Relaxed structures: Cc Cu2GeS3(010) on Fd-3m Si(100)

3 cells of Cu2GeS3(010) on 8 of Si(100), with [101] along [011]; the film is strained by +3.2% and −1.9% in the plane and +0.1% along its normal. The learned potential PET-MAD placed the film on the substrate, for up to three pairs of terminations. DFT then relaxed up to 6 Å on each side of the interface, with the rest of the substrate held and the rest of the film rigid, and the same atoms of each slab alone.

The interface (48 Cu, 24 Ge, 16 H, 72 S and 136 Si atoms), relaxed in r2SCAN+rVV10:
296
Lattice="-7.6806 0 0 -3.8403 -15.3612 0 0 0 60.48" pbc="T T F"
H -9.598 -13.702 7.468
H -5.758 -13.702 7.468
H -9.598 -9.861 7.468
H -5.758 -9.861 7.468
H -5.758 -6.021 7.468
H -1.918 -6.021 7.468
H -5.758 -2.181 7.468
H -1.918 -2.181 7.468
H -9.606 -11.671 8.618
H -5.766 -11.671 8.618
H -9.606 -7.83 8.618
H -5.766 -7.83 8.618
H -5.766 -3.99 8.618
H -1.926 -3.99 8.618
H -5.766 -0.15 8.618
H -1.926 -0.15 8.618
Si -9.601 -13.138 8.842
Si -5.761 -13.138 8.842
Si -9.601 -9.298 8.842
Si -5.761 -9.298 8.842
Si -5.761 -5.457 8.842
Si -1.921 -5.457 8.842
Si -5.761 -1.617 8.842
Si -1.921 -1.617 8.842
Si -7.682 -13.466 10.133
Si -3.842 -13.466 10.133
Si -7.682 -9.625 10.133
Si -3.842 -9.625 10.133
Si -7.682 -5.785 10.133
Si -3.842 -5.785 10.133
Si -7.682 -1.945 10.133
Si -3.842 -1.945 10.133
Si -7.68 -11.543 11.49
Si -3.84 -11.543 11.49
Si -7.68 -7.703 11.49
Si -3.84 -7.703 11.49
Si -7.68 -3.863 11.49
Si -3.84 -3.863 11.49
Si -7.68 -0.022 11.49
Si -3.84 -0.022 11.49
Si -9.601 -15.359 12.846
Si -5.761 -15.359 12.846
Si -9.601 -11.519 12.846
Si -5.761 -11.519 12.846
Si -5.761 -7.679 12.846
Si -1.921 -7.679 12.846
Si -5.761 -3.838 12.846
Si -1.921 -3.838 12.846
Si -9.601 -13.441 14.2
Si -5.76 -13.441 14.2
Si -9.601 -9.601 14.2
Si -5.76 -9.601 14.2
Si -5.76 -5.76 14.2
Si -1.92 -5.76 14.2
Si -5.76 -1.92 14.2
Si -1.92 -1.92 14.2
Si -7.681 -13.441 15.558
Si -3.84 -13.441 15.558
Si -7.681 -9.601 15.558
Si -3.84 -9.601 15.558
Si -7.681 -5.76 15.558
Si -3.84 -5.76 15.558
Si -7.681 -1.92 15.558
Si -3.84 -1.92 15.558
Si -7.681 -11.521 16.916
Si -3.84 -11.521 16.916
Si -7.681 -7.681 16.916
Si -3.84 -7.681 16.916
Si -7.681 -3.84 16.916
Si -3.84 -3.84 16.916
Si -3.84 0 16.916
Si 0 0 16.916
Si -9.601 -11.521 18.274
Si -5.76 -11.521 18.274
Si -5.76 -7.681 18.274
Si -1.92 -7.681 18.274
Si -5.76 -3.84 18.274
Si -1.92 -3.84 18.274
Si -5.76 0 18.274
Si -1.92 0 18.274
Si -9.601 -13.441 19.631
Si -5.76 -13.441 19.631
Si -9.601 -9.601 19.631
Si -5.76 -9.601 19.631
Si -5.76 -5.76 19.631
Si -1.92 -5.76 19.631
Si -5.76 -1.92 19.631
Si -1.92 -1.92 19.631
Si -7.681 -13.441 20.989
Si -3.84 -13.441 20.989
Si -7.681 -9.601 20.989
Si -3.84 -9.601 20.989
Si -7.681 -5.76 20.989
Si -3.84 -5.76 20.989
Si -7.681 -1.92 20.989
Si -3.84 -1.92 20.989
Si -7.681 -11.521 22.347
Si -3.84 -11.521 22.347
Si -7.681 -7.681 22.347
Si -3.84 -7.681 22.347
Si -7.681 -3.84 22.347
Si -3.84 -3.84 22.347
Si -3.84 0 22.347
Si 0 0 22.347
Si -9.601 -11.521 23.705
Si -5.76 -11.521 23.705
Si -5.76 -7.681 23.705
Si -1.92 -7.681 23.705
Si -5.76 -3.84 23.705
Si -1.92 -3.84 23.705
Si -5.76 0 23.705
Si -1.92 0 23.705
Si -9.601 -13.441 25.062
Si -5.76 -13.441 25.062
Si -9.601 -9.601 25.062
Si -5.76 -9.601 25.062
Si -5.76 -5.76 25.062
Si -1.92 -5.76 25.062
Si -5.76 -1.92 25.062
Si -1.92 -1.92 25.062
Si -3.841 -9.628 26.304
Si -7.69 -13.421 26.418
Si -7.681 -9.593 26.446
Si -3.843 -5.769 26.378
Si -7.676 -5.712 26.435
Si -3.836 -13.462 26.466
Si -7.673 -1.967 26.476
Si -3.842 -1.891 26.479
Si -3.848 -7.755 27.608
Si -3.853 -11.436 27.715
Si -7.727 -11.527 27.812
Si -7.668 -7.631 27.754
Si -3.833 -3.896 27.769
Si -7.671 -0.053 27.85
Si -7.677 -15.267 27.855
Si -7.654 -3.872 27.938
Si -5.694 -7.749 29.023
Si -1.983 -7.694 28.985
Si -5.753 -11.464 29.088
Si -9.677 -11.373 29.158
Si -1.975 -3.903 29.238
Si -9.598 -15.3 29.267
Si -5.746 -15.305 29.258
Si -5.661 -3.929 29.291
Si -10.294 -13.28 30.38
Si -5.069 -13.299 30.384
Si -4.969 -5.981 30.401
Si -2.537 -5.928 30.402
Si -5.037 -1.912 30.407
Si -2.582 -1.919 30.387
Si -6.007 -9.584 30.485
Si -9.538 -9.413 30.569
Cu -7.675 -8.444 31.716
Ge -4.029 -9.156 31.842
Ge -7.605 -3.899 32.057
Ge -7.67 -14.46 32.203
S -5.558 -7.07 32.249
S -9.296 -6.797 32.175
S -9.45 -12.787 32.348
S -5.897 -12.782 32.358
S -5.75 -2.269 32.429
S -1.806 -2.266 32.387
Cu -3.833 -13.604 32.754
Cu -3.77 -3.184 32.969
S -3.844 -9.914 33.943
S -7.67 -9.822 34
Cu -9.585 -11.083 34.097
Cu -5.772 -11.089 34.209
Cu -5.748 -6.038 34.205
S -7.529 -4.658 34.203
Cu -1.967 -0.955 34.226
S -3.818 -15.2 34.32
Cu -1.728 -5.924 34.278
S -3.753 -4.901 34.345
Cu -5.667 -0.933 34.282
S -7.644 -15.057 34.355
Ge -7.525 -8.678 35.926
Cu -3.825 -8.691 35.94
Ge -3.677 -13.758 36.002
S -5.713 -12.495 36.028
S -9.587 -12.393 35.976
S -9.527 -7.432 36.011
S -5.723 -7.384 36.032
Cu -7.693 -13.646 36.112
Cu -7.644 -3.477 36.098
Ge -3.646 -3.518 36.053
S -5.677 -2.319 36.106
S -1.855 -2.236 36.086
S -11.447 -15.086 37.9
S -7.634 -15.03 37.926
Cu -9.581 -11.214 37.926
S -7.607 -9.966 37.9
S -3.794 -9.909 37.926
Cu -5.74 -6.094 37.926
S -7.634 -4.789 37.926
S -3.767 -4.846 37.9
Cu -1.9 -0.974 37.926
Ge -5.596 -11.202 37.953
Ge -1.756 -6.082 37.953
Ge -5.596 -0.961 37.953
S -5.714 -12.494 39.739
S -1.873 -7.374 39.739
S -5.714 -2.253 39.739
Cu -7.642 -13.728 39.792
Cu -3.801 -13.725 39.756
S -9.553 -12.493 39.808
Cu -7.642 -8.604 39.756
Cu -3.801 -8.608 39.792
S -5.713 -7.372 39.808
Cu -7.642 -3.487 39.792
Cu -3.801 -3.484 39.756
S -1.873 -2.252 39.808
S -7.61 -15.089 41.649
S -3.793 -15.027 41.621
Ge -9.435 -11.2 41.594
Cu -5.746 -11.216 41.622
S -3.77 -9.969 41.649
S -7.633 -9.906 41.621
Ge -5.595 -6.08 41.594
Cu -1.906 -6.096 41.622
S -7.61 -4.849 41.649
S -3.793 -4.786 41.621
Cu -5.746 -0.976 41.622
Ge -1.755 -0.96 41.594
Ge -7.517 -13.762 43.543
Cu -3.82 -13.775 43.516
S -9.527 -12.526 43.49
S -5.714 -12.469 43.516
Cu -7.66 -8.654 43.516
Ge -3.676 -8.642 43.543
S -5.687 -7.406 43.49
S -1.873 -7.349 43.516
Ge -7.516 -3.521 43.543
Cu -3.82 -3.534 43.516
S -1.846 -2.285 43.49
S -5.714 -2.228 43.516
S -7.634 -15.054 45.329
Cu -9.562 -11.165 45.346
S -3.793 -9.934 45.329
Cu -5.722 -6.044 45.346
S -7.634 -4.813 45.329
Cu -1.881 -0.924 45.346
S -3.793 -15.053 45.398
Cu -5.721 -11.168 45.382
S -7.633 -9.933 45.398
Cu -1.881 -6.047 45.382
S -3.793 -4.812 45.398
Cu -5.721 -0.927 45.382
Cu -7.667 -13.777 47.212
Ge -3.675 -13.761 47.183
S -9.553 -12.467 47.21
S -5.69 -12.529 47.239
Cu -3.826 -8.656 47.212
Ge -7.515 -8.64 47.183
S -9.53 -7.409 47.239
S -5.713 -7.346 47.21
Cu -7.667 -3.536 47.212
Ge -3.675 -3.52 47.183
S -5.69 -2.288 47.239
S -1.873 -2.226 47.21
S -11.437 -15.084 49.086
S -7.647 -15.016 49.108
Cu -9.589 -11.206 49.103
Ge -5.59 -11.215 49.135
S -7.596 -9.964 49.086
S -3.806 -9.896 49.108
Cu -5.749 -6.085 49.103
Ge -1.75 -6.095 49.135
S -7.647 -4.775 49.108
S -3.756 -4.844 49.086
Ge -5.59 -0.974 49.135
Cu -1.908 -0.965 49.103
S -5.71 -12.495 50.919
S -1.869 -7.374 50.919
S -5.71 -2.254 50.919
Cu -3.772 -13.757 50.988
S -9.521 -12.492 51.009
Cu -7.613 -8.637 50.988
S -5.681 -7.372 51.009
Cu -3.772 -3.517 50.988
S -1.841 -2.251 51.009
Cu -7.622 -13.81 51.056
Cu -3.782 -8.689 51.056
Cu -7.622 -3.569 51.056
Cu -5.68 -10.704 52.291
Cu -1.839 -5.583 52.291
Cu -5.68 -0.463 52.291
Ge -9.544 -10.789 52.38
Ge -5.704 -5.669 52.38
Ge -1.864 -0.548 52.38
S -7.552 -14.987 53.047
S -3.835 -14.965 52.962
S -3.712 -9.867 53.047
S -7.675 -9.845 52.962
S -7.552 -4.746 53.047
S -3.835 -4.724 52.962

The strained slab of Cc Cu2GeS3(010) alone (48 Cu, 24 Ge and 72 S atoms), relaxed in r2SCAN+rVV10:
144
Lattice="-7.6806 0 0 -3.8403 -15.3612 0 0 0 34.56" pbc="T T F"
S -9.51 -12.413 6.813
S -5.669 -7.292 6.813
S -1.83 -2.172 6.812
S -5.752 -12.39 6.888
S -1.911 -7.27 6.888
S -5.753 -2.15 6.888
Ge -7.64 -13.312 7.507
Cu -3.778 -13.264 7.536
Ge -3.8 -8.192 7.507
Cu -7.617 -8.144 7.536
Ge -7.641 -3.071 7.507
Cu -3.778 -3.023 7.536
S -7.611 -15.05 8.847
Cu -9.541 -11.225 8.772
Cu -5.71 -11.171 8.833
S -3.771 -9.93 8.847
Cu -5.702 -6.105 8.772
Cu -1.871 -6.051 8.833
S -7.612 -4.809 8.847
Cu -1.861 -0.985 8.771
Cu -5.71 -0.93 8.833
S -3.801 -15.04 8.934
S -7.641 -9.919 8.934
S -3.802 -4.799 8.934
Cu -7.675 -13.754 10.739
Ge -3.672 -13.755 10.721
S -9.568 -12.438 10.736
Ge -7.513 -8.635 10.721
Cu -3.835 -8.634 10.739
S -5.728 -7.317 10.736
Cu -7.675 -3.513 10.739
Ge -3.672 -3.514 10.721
S -1.887 -2.197 10.736
S -5.686 -12.513 10.758
S -9.527 -7.392 10.758
S -5.686 -2.272 10.758
S -3.778 -15.075 12.613
S -7.646 -15.018 12.638
Cu -9.592 -11.203 12.639
S -7.619 -9.955 12.613
S -3.805 -9.898 12.638
Cu -5.752 -6.083 12.639
S -7.646 -4.778 12.638
S -3.778 -4.834 12.613
Cu -1.912 -0.963 12.639
Ge -5.608 -11.191 12.666
Ge -1.768 -6.07 12.666
Ge -5.608 -0.95 12.666
Cu -7.653 -13.717 14.505
Cu -3.813 -13.714 14.468
S -9.565 -12.482 14.521
S -5.725 -12.483 14.451
Cu -7.654 -8.593 14.468
Cu -3.813 -8.597 14.505
S -5.725 -7.361 14.521
S -1.885 -7.362 14.451
Cu -7.653 -3.476 14.505
Cu -3.813 -3.473 14.468
S -5.725 -2.242 14.451
S -1.884 -2.241 14.521
S -3.805 -15.016 16.333
Ge -9.447 -11.189 16.306
Cu -5.758 -11.205 16.334
S -7.645 -9.895 16.333
Ge -5.607 -6.069 16.306
Cu -1.918 -6.085 16.334
S -3.805 -4.775 16.333
Cu -5.758 -0.965 16.334
Ge -1.767 -0.949 16.306
S -7.622 -15.078 16.362
S -3.782 -9.958 16.362
S -7.622 -4.838 16.362
Cu -3.832 -13.764 18.228
S -9.539 -12.515 18.202
S -5.725 -12.458 18.228
Cu -7.672 -8.643 18.228
S -5.699 -7.395 18.202
S -1.885 -7.338 18.228
Cu -3.832 -3.523 18.228
S -1.858 -2.274 18.202
S -5.725 -2.217 18.228
Ge -7.528 -13.751 18.255
Ge -3.688 -8.631 18.255
Ge -7.528 -3.51 18.255
S -7.646 -15.043 20.041
S -3.805 -9.923 20.041
S -7.646 -4.802 20.041
S -3.804 -15.042 20.11
Cu -9.574 -11.153 20.058
Cu -5.733 -11.157 20.094
S -7.645 -9.921 20.11
Cu -5.733 -6.033 20.058
Cu -1.893 -6.036 20.094
S -3.804 -4.801 20.11
Cu -5.733 -0.916 20.094
Cu -1.893 -0.913 20.058
Cu -7.678 -13.765 21.924
Ge -3.687 -13.75 21.896
S -9.565 -12.456 21.923
Ge -7.527 -8.629 21.896
Cu -3.838 -8.645 21.924
S -5.725 -7.335 21.923
Cu -7.678 -3.525 21.924
Ge -3.687 -3.509 21.896
S -1.885 -2.215 21.923
S -5.702 -12.518 21.951
S -1.862 -7.398 21.951
S -5.702 -2.277 21.951
S -3.768 -15.073 23.798
S -7.658 -15.005 23.82
Cu -9.601 -11.195 23.816
Ge -5.602 -11.204 23.847
S -7.608 -9.953 23.798
S -3.818 -9.885 23.82
Cu -5.761 -6.074 23.816
Ge -1.762 -6.084 23.847
S -7.658 -4.764 23.82
S -3.768 -4.832 23.798
Ge -5.602 -0.963 23.847
Cu -1.92 -0.954 23.816
S -5.722 -12.483 25.631
S -1.881 -7.363 25.631
S -5.722 -2.243 25.631
Cu -3.784 -13.746 25.7
S -9.533 -12.481 25.721
Cu -7.625 -8.626 25.7
S -5.693 -7.36 25.721
Cu -3.784 -3.505 25.7
S -1.853 -2.24 25.721
Cu -7.634 -13.799 25.768
Cu -3.794 -8.678 25.768
Cu -7.634 -3.558 25.768
Cu -5.692 -10.693 27.003
Cu -1.851 -5.572 27.003
Cu -5.692 -0.452 27.003
Ge -9.556 -10.778 27.092
Ge -5.716 -5.657 27.092
Ge -1.875 -0.537 27.092
S -3.847 -14.954 27.674
S -7.687 -9.834 27.674
S -3.847 -4.713 27.674
S -7.564 -14.976 27.759
S -3.724 -9.855 27.759
S -7.564 -4.735 27.759
